Orthorhombic Ca2OCl2 from first principles

Ca2OCl2 was modelled from Ba2OCl2 (Cmmm; itself a randomly generated crystal) by replacing Ba by Ca.

Structure relaxed by r2SCAN in the program VASP. Also run on that structure: the hybrid HSE06@PBE (GPAW). Relaxed separately: PBEsol (Quantum ESPRESSO) and the machine-learned potential SevenNet-0+D3(BJ).

Computing times, on virtual CPUs of a shared server
Method | k-points | One run
r2SCAN (VASP) | 6×6×7 | not given
PBEsol (Quantum ESPRESSO) | 6×6×7 | 1.9 min on 1 CPU
mBJ (VASP) | 6×6×7 | not given
HSE06@PBE (GPAW) | 3×3×4 | not given
SevenNet-0+D3(BJ) | n/a | under 1 s on 1 CPU
One run is the wall time to compute the 5-atom cell from scratch, at fixed geometry with those k-points, plus any analysis of its bands, orbitals and charges, which differs between methods.

A machine-learned potential finds that this structure, once disturbed, distorts and gains at least 160 meV per atom.

The crystal is orthorhombic (Cmmm). Its primitive cell in fractional coordinates:
a, b, c = 6.689, 6.689, 3.298 Å; α, β, γ = 90°, 90°, 135.16°
O 0.5 0.5 0
Cl 0.1716 0.8284 0
Cl 0.8284 0.1716 0
Ca 0.6254 0.3746 0.5
Ca 0.3746 0.6254 0.5

Ca has 6 Cl at 3.00 to 3.09 and 2 O at 2.26 Å.

Property | r2SCAN | HSE06@PBE | PBEsol | SevenNet-0+D3(BJ)
Band gap (eV) | 4.10 | 5.55 | 3.53 | n/a
Formation energy (eV/atom) | −2.707 | n/a | −2.513 | −2.628
Volume per atom (Å³) | 20.81 | n/a | 20.16 | 20.03
Harmonic-mean electron mass (m_e) | 0.890 | n/a | 0.866 | n/a
Harmonic-mean hole mass (m_e) | 1.53 | n/a | 1.34 | n/a
Highest TO phonon at Γ (cm⁻¹) | n/a | n/a | n/a | 453

In r2SCAN the gap is indirect; the valence edge is mainly O p and Cl p; the conduction edge is mainly Ca d. mBJ in the program VASP disagrees on the harmonic-mean hole mass, giving 2.30 m_e.

At 0 K, local-orbital LDA in the program SIESTA finds it unstable, with imaginary vibration at the zone centre (down to 70i cm⁻¹).